CsTlHBr (P4mm)

This crystal was built from CsTlClBr (P4mm; itself a randomly generated crystal) by replacing Cl by H.

How was it computed?
Structure relaxed by PBE in the program Quantum ESPRESSO. Also run on that structure: r2SCAN (GPAW). Relaxed separately: the machine-learned potential PET-MAD-S 1.6.

A machine-learned potential finds that this structure, once disturbed, distorts and gains at least 28 meV per atom. Spin-orbit coupling is left out of the properties listed below, though the crystal holds Tl. The formation energy's elemental references include the Br2 molecule.

Where are the atoms?
The crystal is tetragonal (P4mm). Its primitive cell in extended XYZ format, in Å:
4
Lattice="0 -4.7347 0 -4.7347 0 0 0 0 -6.9484" pbc="T T T"
H -2.367 -2.367 -2.648
Br 0 0 -0.318
Cs 0 0 -3.739
Tl -2.367 -2.367 -0.475

Tl has 4 Br at 3.35 and 1 H at 2.17 Å.

What is known of its stability?
At 0 K, PBE finds a vibration that is very soft or unstable.

What does the calculation predict?
Band gap (eV): PBE gives 1.82, r2SCAN gives 2.14
Formation energy (eV/atom): PBE gives −0.639, PET-MAD-S 1.6 gives −0.750
Volume per atom (Å³): PBE gives 38.94, PET-MAD-S 1.6 gives 37.20
Harmonic-mean electron mass (m_e): PBE gives 0.383, r2SCAN gives 0.388
Harmonic-mean hole mass (m_e): PBE gives 0.78, r2SCAN gives 0.78
Mean electronic permittivity: PBE gives 3.59

In PBE the gap is direct; the valence edge is mainly Tl s, Br p and H s. Local-orbital LDA in the program CP2K disagrees on the volume per atom, giving 32.75 Å³.

Computing times, on virtual CPUs of a shared server
Method | k-points | One run
PBE (Quantum ESPRESSO) | 6×6×4 | 1.8 min on 1 CPU
r2SCAN (GPAW) | 6×6×4 | not given
PET-MAD-S 1.6 | n/a | under 1 s on 1 CPU
One run is the wall time to compute the 4-atom cell from scratch, at fixed geometry with those k-points, plus any analysis of its bands, orbitals and charges, which differs between methods.